Relaxed structures: amorphous SiO2/HfO2 with an oxide layer of 50% Ac and 50% Be

Each slab has the added oxide between SiO2 below and HfO2 above. Learned potentials melted, quenched and relaxed it. DFT then relaxed only its middle, for up to 12 steps.

A slab (Ac4Be4Hf24O106Si24), relaxed in r2SCAN:
162
Lattice="10.5 0 0 0 10.5 0 0 0 29" pbc="T T F"
O 2.996 5.014 5.141
O 5.366 3.873 5.542
O 5.246 6.572 5.482
Si 4.455 5.193 5.844
O 0.257 4.085 6.106
O 7.318 8.254 6.077
Si 1.819 4.564 6.209
O 7.016 1.911 6.281
O 10.146 8.079 6.431
Si 5.887 7.631 6.567
O 3.101 0.407 6.662
O 2.465 3.141 6.73
Si 5.922 2.995 6.802
O 4.772 8.794 6.82
O 1.563 6.036 6.872
Si 8.675 8.676 6.914
O 8.685 10.321 6.963
O 2.119 8.527 7.249
Si 8.118 1.306 7.315
Si 0.922 7.451 7.311
Si 3.167 1.871 7.41
O 9.255 2.443 7.426
Si 3.418 9.474 7.395
O 4.248 5.209 7.502
O 4.739 2.2 7.558
Si 10.026 3.853 7.559
O 6.521 4.073 7.893
O 6.17 6.789 7.94
O 9.201 5.213 7.96
O 8.483 7.932 8.34
Si 5.619 5.339 8.412
O 7.323 1.287 8.73
O 0.644 3.569 8.713
O 0.328 7.123 8.805
O 2.486 1.594 8.866
Si 9.276 6.598 8.858
O 3.622 9.763 8.998
Si 2.649 0.294 9.825
O 2.964 3.992 9.813
O 9.211 10.488 9.902
O 5.389 5.1 10.018
Si 1.37 3.747 10.126
Si 8.048 1.091 10.213
O 8.656 6.131 10.238
O 1.282 10.005 10.164
Si 4.114 4.457 10.822
O 8.856 2.347 10.928
Si 10.347 9.928 10.897
O 1.016 5.152 11.002
O 1.032 2.534 11.084
O 3.306 0.806 11.205
O 6.958 0.612 11.277
O 9.996 8.407 11.32
O 4.537 3.178 11.743
Ac 8.251 4.58 11.839
O 3.528 5.64 11.768
Be 10.272 2.001 11.851
O 10.311 0.379 12.248
Si 1.939 5.783 12.18
O 7.492 7.721 12.217
Si 3.755 1.852 12.333
Be 6.287 0.384 12.527
Si 9.132 7.708 12.507
O 1.826 7.322 12.649
O 9.525 6.236 12.976
O 4.919 0.989 13.094
O 10.328 2.87 13.298
O 2.586 2.301 13.388
O 4.103 8.639 13.392
O 1.796 4.819 13.519
Hf 6.016 7.689 13.451
O 5.935 5.67 13.603
O 9.369 8.801 13.748
O 6.457 9.802 13.711
Be 10.467 10.102 13.678
Si 1.321 3.251 13.842
Si 2.474 8.352 13.751
O 1.532 9.675 13.945
O 7.277 3.382 14.047
Be 4.909 10.295 14.099
Si 6.234 4.452 14.637
O 9.782 0.296 15.097
O 7.036 7.728 15.144
O 2.399 7.665 15.249
Hf 8.163 9.524 15.268
O 4.876 3.992 15.415
O 4.394 0.051 15.489
O 1.144 3.351 15.465
Ac 9.173 2.584 15.716
O 7.025 4.925 16.039
Ac 2.733 5.349 16.051
O 7.041 0.544 16.169
Si 5.469 0.463 16.617
Ac 1.617 9.748 16.609
Hf 7.224 6.8 16.983
O 8.646 8.561 16.992
O 5.188 6.911 17.112
O 5.022 1.873 17.355
Hf 5.807 3.814 17.416
O 8.882 5.852 17.704
O 5.168 9.906 17.803
O 3.953 4.426 17.872
O 10.074 1.252 18.041
O 7.747 2.985 17.974
O 2.996 8.27 18.03
O 2.399 0.711 18.543
Hf 4.957 8.056 18.738
O 0.471 8.597 18.662
O 6.539 5.124 18.778
O 1.637 5.926 18.805
O 6.989 7.873 18.792
Hf 9.005 8.215 19.082
Hf 4.433 0.981 19.269
Hf 8.249 1.339 19.346
O 1.437 3.293 19.285
Hf 8.393 4.748 19.274
O 6.41 0.998 19.41
Hf 0.885 1.522 19.479
Hf 2.937 4.556 19.554
Hf 1.991 7.68 19.57
O 4.134 2.864 20.028
O 9.315 2.93 20.044
O 3.94 6.576 19.964
O 9.156 10.056 19.952
O 9.319 6.462 20.06
O 4.165 9.679 20.08
O 2.74 1.187 21.644
O 7.991 1.187 21.633
O 2.741 4.665 21.642
O 7.992 4.664 21.634
O 2.754 8.175 21.639
O 8.005 8.175 21.629
O 0.021 1.177 21.839
O 5.269 1.177 21.838
O 0.021 4.671 21.84
O 5.27 4.671 21.838
O 0.032 8.174 21.83
O 5.28 8.175 21.826
Hf 4.153 2.924 22.13
Hf 9.405 2.923 22.123
Hf 4.165 6.423 22.12
Hf 9.418 6.422 22.116
Hf 4.165 9.925 22.122
Hf 9.417 9.924 22.114
Hf 1.495 1.175 23.23
Hf 6.748 1.176 23.222
Hf 1.496 4.67 23.229
Hf 6.748 4.67 23.222
Hf 1.503 8.173 23.223
Hf 6.754 8.174 23.214
O 2.791 2.926 23.611
O 8.042 2.925 23.602
O 0.358 6.427 23.647
O 2.799 6.423 23.593
O 5.609 6.428 23.643
O 8.049 6.423 23.585
O 0.357 9.92 23.646
O 2.799 9.926 23.595
O 5.611 9.922 23.644
O 8.05 9.927 23.583
O 0.347 2.923 23.652
O 5.6 2.925 23.651

A slab (Ac4Be4Hf24O106Si24), relaxed in r2SCAN:
162
Lattice="10.5 0 0 0 10.5 0 0 0 29" pbc="T T F"
O 10.183 8.895 5.304
O 0.717 1.18 5.527
O 9.416 6.224 5.575
O 10.373 3.712 5.653
O 7.665 4.291 5.924
O 4.187 0.811 6.022
Si 0.645 10.102 5.999
O 5.076 3.48 6.067
Si 9.2 7.764 6.07
O 7.568 8.087 6.123
O 2.51 2.918 6.204
Si 9.216 4.729 6.229
O 2.205 9.547 6.155
Si 0.905 2.618 6.33
O 4.89 8.663 6.477
Si 3.995 2.358 6.596
O 5.842 6.102 6.634
Si 6.223 4.49 6.672
Si 3.746 9.859 6.695
Si 6.169 7.696 6.932
O 10.27 10.38 7.332
O 9.73 7.758 7.605
O 0.59 2.769 7.949
O 9.373 4.705 7.859
O 4.166 2.169 8.216
O 6.368 3.982 8.2
Si 9.988 9.17 8.346
O 3.679 10.112 8.315
O 6.127 0.39 8.497
O 6.428 7.874 8.556
Si 10.389 3.931 8.871
Si 4.596 0.791 8.978
O 0.977 9.071 8.966
O 8.571 9.499 9.023
O 1.287 4.611 9.557
Si 7.285 10.294 9.625
Si 5.96 4.541 9.67
O 4.299 4.578 9.686
O 9.443 3.198 9.966
Si 6.076 7.623 10.103
O 6.535 6.007 10.215
Si 2.777 4.477 10.318
O 7.798 1.1 10.449
O 4.423 1.023 10.544
Si 0.92 8.793 10.583
O 6.65 9.097 10.635
O 6.746 3.516 10.66
Si 8.173 2.641 10.881
O 4.685 7.47 10.882
O 10.156 7.841 10.887
O 2.325 8.194 10.999
O 2.671 3.035 11.075
O 2.758 5.653 11.437
O 0.662 10.15 11.408
Si 3.628 1.837 11.702
O 9.215 5.527 11.655
Si 3.315 7.172 11.709
Si 9.714 6.965 12.21
O 8.587 2.917 12.387
O 2.673 0.829 12.454
Si 1.324 0.066 12.83
O 4.659 2.407 12.762
Ac 0.332 4.105 12.921
Ac 7.191 5.111 13.071
O 0.498 6.607 13.137
O 8.549 7.609 13.161
O 3.545 7.495 13.257
O 0.273 1.093 13.49
O 4.698 4.739 13.677
O 1.716 9.32 13.763
Si 4.337 3.229 14.178
O 9.189 4.906 14.493
O 6.137 6.696 14.549
Si 2.946 8.469 14.489
O 2.772 2.993 14.634
Ac 6.667 9.018 14.556
O 8.458 0.517 14.807
Be 4.882 5.842 14.793
Si 9.943 0.999 14.938
O 4.169 9.301 15.092
O 5.462 2.71 15.183
O 10.169 2.637 15.358
Be 9.021 3.716 15.408
Ac 10.136 7.163 15.504
O 2.163 7.502 15.522
O 1.264 5.069 15.829
O 0.506 0.202 15.897
O 4.055 5.516 16.026
Be 2.579 6.114 16.211
Be 6.375 3.043 16.305
Hf 1.55 3.249 16.29
O 7.813 3.649 16.282
O 8.205 8.776 16.347
O 2.965 3.485 17.605
O 9.24 6 17.597
O 2.667 0.941 17.674
O 5.878 3.552 17.702
O 5.854 8.838 17.663
O 6.077 0.834 17.759
O 2.632 6.191 17.829
Hf 0.859 10.311 17.819
O 9.385 0.628 17.892
O 6.065 6.106 17.862
Hf 7.696 9.925 17.876
Hf 4.299 4.946 18.044
Hf 7.639 4.871 17.99
O 2.447 9.005 18.096
Hf 4.26 10.021 18.128
O 10.423 8.547 18.153
O 0.596 2.856 18.263
Hf 2.644 2.251 19.226
O 7.974 3.306 19.21
Hf 9.535 1.996 19.315
Hf 6.053 2.183 19.294
Hf 9.521 7.179 19.253
Hf 2.587 7.404 19.328
Hf 6.042 7.531 19.3
O 7.863 8.546 19.32
O 4.319 3.392 19.632
O 4.346 8.662 19.636
O 4.285 0.86 19.717
O 0.846 0.792 19.755
O 7.727 0.848 19.816
O 7.771 6.027 19.793
O 4.289 6.15 19.772
O 0.805 6.404 19.838
O 2.546 2.039 21.436
O 6.045 2.037 21.437
O 9.552 2.042 21.438
O 2.545 7.289 21.435
O 6.049 7.286 21.433
O 9.556 7.291 21.436
O 2.543 4.761 21.633
O 6.045 4.759 21.63
O 9.546 4.762 21.63
O 2.547 10.012 21.636
O 6.046 10.009 21.63
O 9.548 10.012 21.635
Hf 0.797 0.627 21.923
Hf 4.295 0.625 21.921
Hf 7.795 0.624 21.922
Hf 0.795 5.879 21.919
Hf 4.293 5.874 21.915
Hf 7.794 5.874 21.917
Hf 2.542 3.289 23.022
Hf 6.043 3.288 23.021
Hf 9.546 3.291 23.022
Hf 2.546 8.538 23.022
Hf 6.046 8.535 23.02
Hf 9.549 8.54 23.024
O 0.796 1.997 23.395
O 4.294 1.992 23.395
O 7.792 1.992 23.393
O 0.792 4.439 23.448
O 4.294 4.434 23.443
O 7.794 4.435 23.444
O 0.796 7.245 23.395
O 4.297 7.24 23.388
O 7.797 7.242 23.389
O 4.298 9.682 23.447
O 7.794 9.684 23.447
O 0.798 9.688 23.452

A slab (Ac4Be4Hf24O106Si24), relaxed in r2SCAN:
162
Lattice="10.5 0 0 0 10.5 0 0 0 29" pbc="T T F"
O 1.71 0.561 5.372
O 2.025 3.406 5.499
O 8.828 3.955 5.81
O 2.77 6.049 5.761
O 9.518 6.581 5.751
O 10.242 9.147 5.845
O 4.935 7.755 5.874
O 2.35 8.626 5.879
Si 1.447 2 6.092
O 10.325 1.927 6.215
Si 1.227 9.735 6.215
O 7.623 1.511 6.32
Si 3.375 7.465 6.33
O 7.717 8.217 6.426
Si 2.111 4.739 6.475
Si 9.323 7.994 6.533
Si 8.882 2.516 6.587
Si 9.522 5.212 6.594
Si 6.15 8.318 6.846
O 5.924 9.937 6.938
O 0.576 4.932 6.973
Si 6.875 0.625 7.486
O 2.175 1.933 7.55
O 3.033 4.495 7.771
O 1.116 10.161 7.804
O 8.635 5.38 7.961
O 3.365 7.484 7.955
O 9.944 7.774 8.04
O 8.842 2.826 8.185
O 5.944 7.46 8.226
O 8.086 10.448 8.331
O 5.98 1.523 8.478
Si 1.67 0.915 8.702
Si 8.258 4.146 8.937
Si 4.543 7.228 9.044
O 6.67 3.954 9.16
O 3.035 0.291 9.415
Si 3.344 4.423 9.352
Si 5.769 2.668 9.583
O 4.251 3.126 9.6
O 4.231 5.765 9.685
Si 9.817 7.93 9.685
Si 8.425 0.025 9.924
O 0.937 1.711 9.877
O 4.34 8.473 10.057
O 9.672 9.518 10.141
O 2.063 4.097 10.327
O 8.995 4.142 10.333
O 8.462 7.263 10.331
O 0.731 7.433 10.345
Si 3.561 9.803 10.578
O 7.026 10.064 10.587
O 8.831 1.424 10.695
O 6.126 2.025 11.021
Si 1.493 2.723 11.063
Si 9.091 2.895 11.355
O 2.242 9.36 11.417
Si 6.158 0.493 11.604
O 6.028 6.752 11.639
Si 1.677 7.853 11.645
O 4.625 10.475 11.607
O 2.995 6.863 11.822
Si 7.681 7.087 11.793
O 0.111 3.07 11.87
O 2.405 2.117 12.211
O 8.469 5.804 12.425
Si 4.545 6.506 12.443
O 8.044 3.205 12.557
O 4.296 4.911 12.758
O 7.941 8.305 12.811
O 6.9 0.392 13.024
O 0.785 7.772 12.972
Si 8.275 4.592 13.467
Be 2.105 1.846 13.716
Ac 1.391 5.412 13.841
O 4.647 7.277 13.829
Ac 9.839 9.983 13.795
Be 7.219 1.62 13.949
O 9.675 4.334 14.227
O 6.926 4.895 14.288
O 0.811 1.386 14.416
O 5.854 2.243 14.376
Hf 5.135 4.085 14.376
Be 4.595 1.361 14.648
O 8.599 1.568 14.595
O 3.313 2.346 14.677
Ac 6.332 8.676 14.706
O 4.713 10.431 15.083
Hf 9.84 2.685 15.68
O 8.587 9.53 15.74
O 1.219 6.33 15.772
O 1.282 3.632 16.044
O 4.36 4.68 16.011
Be 2.493 2.614 16.056
O 8.449 3.87 16.472
O 9.597 1.353 17.344
O 2.935 1.815 17.313
O 6.435 8.863 17.322
Ac 4.341 10.309 17.441
Hf 1.224 5.375 17.476
Hf 8.098 10.283 17.519
O 6.524 1.055 17.567
O 3.045 6.652 17.641
O 9.892 6.474 17.692
O 6.503 6.056 17.75
Hf 4.543 5.221 17.937
Hf 8.408 5.05 18.024
O 10.349 4.029 18.387
O 2.695 4.306 18.509
O 5.054 3.49 18.774
O 1.246 8.814 18.903
O 8.429 8.864 18.915
Hf 6.461 7.657 19.065
Hf 6.473 2.176 19.244
Hf 9.851 2.282 19.173
Hf 3.029 2.496 19.194
O 7.99 3.513 19.244
O 4.611 8.717 19.218
Hf 2.853 7.697 19.309
Hf 10.077 7.713 19.252
O 1.215 1.569 19.635
O 8.224 0.984 19.66
O 4.618 1.147 19.674
O 1.201 6.336 19.683
O 4.75 6.288 19.713
O 8.204 6.417 19.722
O 2.946 2.289 21.345
O 9.94 2.293 21.34
O 2.954 7.537 21.341
O 6.461 7.544 21.345
O 9.945 7.539 21.336
O 6.446 2.296 21.351
O 2.951 5.01 21.541
O 6.45 5.017 21.548
O 9.95 5.011 21.537
O 2.953 10.262 21.533
O 6.451 10.266 21.54
O 9.947 10.265 21.53
Hf 1.199 0.877 21.819
Hf 4.701 0.88 21.831
Hf 8.199 0.884 21.825
Hf 1.2 6.123 21.823
Hf 4.701 6.128 21.83
Hf 8.203 6.132 21.827
Hf 2.947 3.539 22.933
Hf 6.448 3.546 22.937
Hf 9.946 3.54 22.929
Hf 2.952 8.791 22.923
Hf 6.456 8.794 22.929
Hf 9.951 8.793 22.919
O 1.191 2.243 23.294
O 4.694 2.246 23.307
O 8.199 2.251 23.303
O 1.2 7.496 23.289
O 4.706 7.497 23.3
O 8.21 7.5 23.302
O 1.202 9.938 23.344
O 1.198 4.687 23.357
O 4.695 4.689 23.361
O 8.2 4.694 23.358
O 4.701 9.938 23.353
O 8.204 9.944 23.351

A slab (Ac4Be4Hf24O106Si24), relaxed in r2SCAN:
162
Lattice="10.5 0 0 0 10.5 0 0 0 29" pbc="T T F"
O 8.546 9.016 5.262
O 9.991 1.163 5.459
O 8.214 6.169 5.492
O 1.482 3.083 5.888
O 9.409 3.753 5.905
Si 7.879 7.685 6.026
Si 9.007 10.452 6.014
O 6.736 4.058 6.088
O 7.59 0.715 6.231
Si 10.462 2.546 6.248
O 2.165 5.665 6.171
O 6.249 7.796 6.181
Si 8.198 4.75 6.335
O 4.088 3.887 6.508
O 3.49 7.952 6.474
Si 2.477 4.132 6.656
O 5.176 10.099 6.697
Si 4.969 8.501 6.919
Si 5.566 3.624 7.136
Si 2.273 7.023 7.069
O 0.841 7.789 7.118
Si 6.334 0.602 7.249
O 9.816 9.944 7.339
O 5.664 2.043 7.449
O 8.616 7.689 7.463
O 10.492 2.224 7.831
Si 10.016 8.405 7.84
O 8.33 4.993 7.952
O 2.137 4.033 8.24
O 5.89 4.426 8.535
O 4.992 8.235 8.508
O 6.987 0.029 8.614
O 2.608 6.528 8.594
Si 7.31 4.896 9.216
Si 0.227 1.683 9.285
O 1.569 0.802 9.35
Si 2.061 5.196 9.392
O 9.999 8.498 9.448
O 9.498 0.707 9.689
O 0.459 5.372 9.778
O 2.953 9.289 9.898
Si 4.43 8.615 9.977
Si 6.848 0.008 10.22
O 8.53 4.203 10.201
O 0.289 2.836 10.376
O 6.694 5.8 10.435
Si 9.669 9.771 10.394
Si 10.1 4.277 10.635
Si 1.966 10.345 10.591
O 6.687 1.539 10.732
O 2.9 4.806 10.667
O 5.529 9.675 10.654
O 4.317 7.371 10.914
O 8.113 9.684 10.998
O 0.54 9.826 11.29
O 2.747 0.638 11.717
Be 3.337 5.179 12.039
Si 6.462 5.433 12.029
Si 6.163 2.252 12.097
O 4.538 2.542 12.094
O 10.415 4.466 12.238
O 6.732 3.805 12.31
Be 4.675 7.16 12.312
O 4.837 5.554 12.507
Si 3.225 1.788 12.719
O 1.999 2.817 12.983
O 7.197 6.457 12.999
O 2.275 5.405 13.21
Si 1.176 4.211 13.255
O 6.598 1.407 13.381
O 4.812 8.053 13.482
Ac 6.943 9.086 13.672
O 3.777 1.008 14.01
O 0.465 4.06 14.754
Ac 6.037 3.419 15.001
O 8.991 10.176 15.01
Ac 3.957 6.795 15.277
O 3.83 4.261 15.371
O 8.578 5.033 15.469
O 2.627 9.041 15.461
O 8.881 2.388 15.55
Be 7.592 6.289 15.611
Si 9.644 3.876 15.702
O 7.609 7.865 15.685
Hf 3.758 0.193 15.766
O 5.385 9.333 15.84
O 2.411 1.933 16.044
Si 9.032 0.834 16.08
Be 2.956 3.356 16.139
O 6.203 5.676 16.11
O 5.385 1.474 16.372
Ac 0.53 8.765 16.414
O 10.464 0.674 16.867
O 10.313 3.786 17.244
Hf 6.529 8.714 17.332
O 7.981 0.448 17.385
O 2.428 6.742 17.526
O 10.258 6.758 17.526
O 2.616 0.119 17.698
O 2.399 3.712 17.718
Hf 1.404 1.797 17.805
O 7.587 3.52 17.811
O 5.163 3.628 17.813
O 5.082 7.433 17.924
O 7.612 7.007 18.01
Hf 6.259 1.823 18.127
Hf 1.038 5.335 18.089
Hf 6.366 5.335 18.153
O 5.525 10.229 18.466
O 10.174 9.01 18.866
O 10.207 1.854 19.18
Hf 3.582 7.022 19.189
Hf 9.113 7.179 19.224
Hf 3.778 0.13 19.34
Hf 9.032 0.092 19.304
Hf 8.99 3.547 19.264
Hf 3.802 3.644 19.297
O 4.863 5.41 19.528
O 4.884 1.908 19.594
O 10.184 5.242 19.551
O 2.409 1.849 19.663
O 2.35 5.35 19.741
O 7.771 8.951 19.704
O 7.694 1.781 19.769
O 7.67 5.223 19.782
O 2.856 8.823 19.759
O 3.629 0.083 21.398
O 8.881 0.085 21.407
O 3.627 3.587 21.4
O 8.878 3.588 21.407
O 3.629 7.085 21.398
O 8.88 7.084 21.406
O 1.101 0.09 21.598
O 6.353 0.092 21.598
O 1.099 3.59 21.595
O 6.352 3.591 21.598
O 1.102 7.089 21.597
O 6.354 7.091 21.6
Hf 2.215 1.841 21.883
Hf 7.467 1.841 21.89
Hf 2.216 5.34 21.883
Hf 7.468 5.34 21.892
Hf 2.217 8.839 21.883
Hf 7.469 8.841 21.891
Hf 4.88 0.089 22.983
Hf 10.133 0.089 22.99
Hf 4.88 3.589 22.984
Hf 10.133 3.589 22.989
Hf 4.88 7.09 22.985
Hf 10.133 7.089 22.989
O 0.778 1.841 23.411
O 3.585 1.838 23.354
O 6.026 1.84 23.411
O 8.837 1.841 23.363
O 0.78 5.339 23.41
O 3.587 5.341 23.355
O 6.027 5.339 23.412
O 8.838 5.341 23.365
O 0.779 8.841 23.41
O 3.587 8.837 23.356
O 6.027 8.842 23.411
O 8.839 8.837 23.364

A slab (Ac4Be4Hf24O106Si24), relaxed in r2SCAN:
162
Lattice="10.5 0 0 0 10.5 0 0 0 29" pbc="T T F"
O 1.194 2.421 5.4
O 9.444 0.815 5.759
O 3.773 2.955 5.825
O 1.853 4.984 5.782
O 1.628 7.661 5.878
O 5.391 8.342 6.034
Si 2.246 3.444 6.118
O 3.962 6.274 6.104
O 7.312 9.922 6.059
O 5.031 0.62 6.174
Si 0.433 1.247 6.222
O 1.341 10.381 6.179
O 9.752 8.802 6.348
Si 2.404 6.354 6.473
O 6.418 5.698 6.605
Si 0.856 8.887 6.616
Si 5.823 9.786 6.647
Si 8.786 10.09 6.611
Si 4.861 2.137 6.732
O 6.269 3.005 6.744
Si 5.295 6.881 6.747
Si 6.443 4.4 7.597
O 0.125 1.775 7.725
O 2.088 3.343 7.716
O 2.34 6.485 8.102
O 1.108 8.76 8.214
O 8.699 10.322 8.227
O 4.353 1.982 8.283
O 5.27 7.155 8.349
O 5.719 9.681 8.276
O 5.158 4.375 8.592
O 7.704 4.504 8.628
Si 0.986 2.712 8.705
Si 1.553 7.498 9.115
Si 5.941 8.342 9.205
O 0.121 3.906 9.352
Si 4.561 3.108 9.461
O 7.494 8.322 9.593
O 1.517 1.563 9.706
O 0.355 6.632 9.702
Si 8.393 9.703 9.688
Si 7.974 4.428 10.232
O 5.712 2.359 10.341
O 2.476 8.047 10.336
Si 0.229 5.17 10.402
O 7.489 0.282 10.544
O 3.427 3.537 10.48
O 5.068 8.668 10.549
O 9.647 9.197 10.568
O 8.175 2.874 10.725
O 6.724 5.208 10.895
O 9.206 5.218 10.911
O 3.255 0.104 10.973
Si 7.02 1.794 11.046
Si 3.536 9.007 11.104
Si 1.889 1.015 11.167
O 1.384 4.996 11.501
Be 2.342 3.69 11.643
O 0.884 10.477 11.891
O 1.769 2.289 12.112
Si 10.21 9.38 12.095
Si 6.609 5.676 12.442
O 6.698 1.547 12.606
O 3.66 8.573 12.64
O 4.999 5.536 12.66
O 7.205 7.123 12.832
Ac 6.351 9.454 12.895
Be 4.555 4.169 12.989
O 9.053 10.039 13.019
O 0.232 8.161 13.06
O 3 4.103 13.226
O 7.389 4.581 13.361
Ac 2.528 6.633 13.505
Be 5.941 1.835 13.933
O 4.94 3.022 14.033
Ac 0.149 1.893 14.294
Si 3.338 3.112 14.547
O 9.805 4.201 14.511
Be 7.101 7.239 14.488
O 5.489 7.382 14.625
O 2.635 1.704 14.699
Si 8.292 4.645 14.739
O 5.868 0.545 14.785
Hf 9.717 9.145 14.922
O 7.563 8.734 14.96
O 0.847 10.134 15.141
O 8.007 6.182 15.315
O 8.834 0.455 15.561
O 7.622 3.551 15.756
O 2.95 4.069 15.76
O 3.255 6.985 15.939
Si 4.839 7.419 16.083
Hf 7.103 10.423 16.266
O 9.638 8.13 16.629
Ac 2.743 0.083 16.704
O 4.825 8.927 16.726
O 0.933 2.011 17.141
O 5.766 6.437 17.065
Hf 8.021 7.146 17.32
O 6.556 1.555 17.445
O 0.908 5.332 17.451
Hf 2.225 3.583 17.598
O 1.571 8.634 17.607
Hf 7.602 3.345 17.707
O 7.142 8.936 17.672
O 3.647 2.252 17.918
O 8.295 5.224 17.937
Hf 2.37 6.818 17.903
O 3.449 5.019 18.359
O 9.428 0.016 18.479
O 9.173 3.097 18.825
O 4.131 10.398 18.774
Hf 0.048 1.579 18.939
Hf 0.012 8.88 18.853
Hf 5.467 8.897 18.926
Hf 5.174 1.555 19.003
Hf 10.147 5.279 19.016
Hf 5.217 5.645 18.974
O 9.275 7.201 18.96
O 4.011 7.366 18.963
O 6.136 3.674 19.14
O 1.175 3.551 19.432
O 1.277 0.056 19.486
O 1.173 6.904 19.515
O 6.554 7.083 19.48
O 6.488 0.077 19.576
O 0.035 1.815 21.1
O 5.284 1.814 21.101
O 0.033 5.317 21.098
O 5.283 5.317 21.1
O 0.034 8.817 21.098
O 5.283 8.814 21.099
O 2.562 1.808 21.296
O 7.812 1.809 21.297
O 2.562 5.307 21.295
O 7.812 5.307 21.298
O 2.562 8.808 21.295
O 7.812 8.808 21.295
Hf 1.448 0.058 21.584
Hf 6.699 0.057 21.583
Hf 1.449 3.558 21.584
Hf 6.699 3.559 21.585
Hf 1.45 7.058 21.582
Hf 6.699 7.058 21.584
Hf 4.035 1.807 22.686
Hf 9.286 1.808 22.685
Hf 4.034 5.307 22.685
Hf 9.285 5.308 22.684
Hf 4.035 8.806 22.683
Hf 9.285 8.808 22.684
O 0.081 0.063 23.057
O 2.89 0.057 23.11
O 5.33 0.06 23.056
O 8.14 0.058 23.108
O 0.081 3.563 23.054
O 2.889 3.557 23.11
O 5.33 3.562 23.056
O 8.14 3.558 23.112
O 0.081 7.063 23.055
O 2.889 7.056 23.108
O 5.33 7.062 23.057
O 8.14 7.058 23.109

A slab (Ac4Be4Hf24O106Si24), relaxed in r2SCAN:
162
Lattice="10.5 0 0 0 10.5 0 0 0 29" pbc="T T F"
O 4.05 3.231 5.391
O 6.595 4.036 5.464
O 1.349 4.02 5.644
O 7.47 6.649 5.654
O 6.12 1.372 5.801
O 5.039 7.69 5.809
O 3.249 5.728 5.874
Si 5.555 2.891 5.976
O 6.96 9.418 6.011
Si 2.902 4.169 6.124
O 9.084 4.483 6.062
Si 7.578 5.099 6.228
Si 6.583 7.89 6.291
O 8.576 0.774 6.482
Si 0.034 3.964 6.628
Si 3.808 7.034 6.638
Si 7.029 0.372 6.737
O 2.605 8.134 6.748
O 0.008 2.388 7.016
O 0.534 10.145 6.98
Si 9.966 0.881 7.293
O 5.448 2.96 7.582
Si 1.488 8.949 7.634
O 2.979 3.756 7.715
O 0.316 5.029 7.82
O 6.995 5.216 7.764
O 6.71 7.757 7.915
O 4.504 6.445 8.012
O 0.514 7.755 8.19
O 6.599 0.377 8.361
Si 4.164 3.02 8.539
Si 6.077 6.374 8.482
O 2.411 9.719 8.719
O 9.461 0.794 8.822
Si 0.559 6.25 8.831
O 3.743 1.508 8.948
O 2.021 6.118 9.545
Si 2.709 0.491 9.675
O 5.205 8.854 9.74
Si 6.364 9.982 9.661
O 4.643 3.646 9.952
O 9.918 6.176 9.992
O 7.79 9.316 10.007
O 1.303 1.287 10.085
O 6.208 6.443 10.07
Si 10.204 0.874 10.268
O 5.881 0.566 10.781
Si 5.444 7.653 10.859
O 10.157 9.891 10.936
Si 2.52 6.529 11.02
O 3.304 0.067 11.141
Be 5.373 2.954 11.121
O 3.993 7.036 11.145
O 9.437 1.864 11.262
Si 8.688 9.316 11.35
O 7.989 5.274 11.547
Si 9.235 6.276 11.467
O 6.956 2.782 11.584
Be 8.006 1.529 11.788
O 1.524 7.569 11.823
Si 4.681 0.575 11.896
O 8.894 7.811 11.86
O 2.206 5.31 12.121
O 6.172 8.231 12.127
O 4.453 2.162 12.152
O 7.925 10.4 12.352
Si 7.332 4.128 12.469
Ac 2.061 2.763 12.641
O 10.229 5.787 12.659
O 5.855 4.603 12.978
Si 1.18 6.424 12.964
Be 6.565 9.436 13.052
O 5.127 10.316 13.24
O 8.349 3.678 13.594
O 3.572 3.986 14.299
Si 4.892 4.967 14.258
O 4.51 6.498 14.297
O 2.629 1.166 14.356
O 0.614 2.803 14.541
O 1.524 6.677 14.465
O 6.984 9.043 14.533
O 7.28 1.665 15.009
Hf 9.151 2.935 15.22
Ac 4.566 8.552 15.252
O 9.786 0.648 15.38
Ac 4.822 1.972 15.609
O 5.717 4.49 15.621
Hf 7.838 10.429 15.628
O 9.771 4.816 15.736
Hf 1.224 1.094 15.758
Ac 1.717 4.918 16.111
Be 9.219 5.971 16.486
O 5.861 10.316 16.629
O 2.79 0.067 16.77
O 0.801 2.565 17.065
O 8.418 2.878 17.091
O 3.364 3.186 17.173
O 7.831 6.11 17.213
O 4.873 6.816 17.196
O 10.191 6.856 17.404
Hf 6.018 5.181 17.506
O 2.107 7.077 17.539
O 8.154 10.008 17.594
O 0.572 9.576 17.889
O 5.916 3.153 18.109
Si 0.765 7.939 18.239
Hf 6.138 10.053 18.612
Hf 2.864 10.265 18.728
O 4.446 8.852 18.785
O 4.506 0.974 18.882
Hf 7.9 2.944 18.898
Hf 3.664 6.955 18.855
Hf 0.575 2.978 18.963
Hf 3.976 3.094 18.993
O 9.681 4.477 19.02
O 4.532 5.113 19.023
Hf 8.811 6.329 19.025
Hf 9.32 10.007 19.137
O 9.694 1.496 19.24
O 2 4.378 19.383
O 7.223 4.934 19.426
O 7.149 1.11 19.501
O 1.979 1.461 19.474
O 10.034 8.009 19.457
O 2.023 8.328 19.482
O 7.288 8.473 19.461
O 3.253 3.038 21.109
O 8.502 3.039 21.104
O 3.25 6.536 21.102
O 8.5 6.537 21.097
O 3.255 10.041 21.108
O 8.504 10.042 21.101
O 0.722 3.039 21.303
O 5.971 3.036 21.301
O 0.719 6.539 21.292
O 5.97 6.538 21.291
O 0.725 10.041 21.302
O 5.972 10.037 21.299
Hf 1.839 1.29 21.593
Hf 7.088 1.288 21.586
Hf 1.836 4.79 21.586
Hf 7.086 4.788 21.58
Hf 1.836 8.288 21.584
Hf 7.086 8.287 21.578
Hf 4.5 3.037 22.694
Hf 9.747 3.038 22.692
Hf 4.499 6.535 22.686
Hf 9.747 6.538 22.684
Hf 4.501 10.035 22.693
Hf 9.75 10.037 22.689
O 0.393 1.289 23.116
O 3.202 1.291 23.072
O 5.645 1.285 23.113
O 8.451 1.29 23.064
O 0.392 4.791 23.11
O 3.2 4.791 23.064
O 5.644 4.789 23.108
O 8.449 4.793 23.059
O 0.394 8.285 23.109
O 3.202 8.286 23.059
O 5.646 8.284 23.109
O 8.451 8.289 23.054
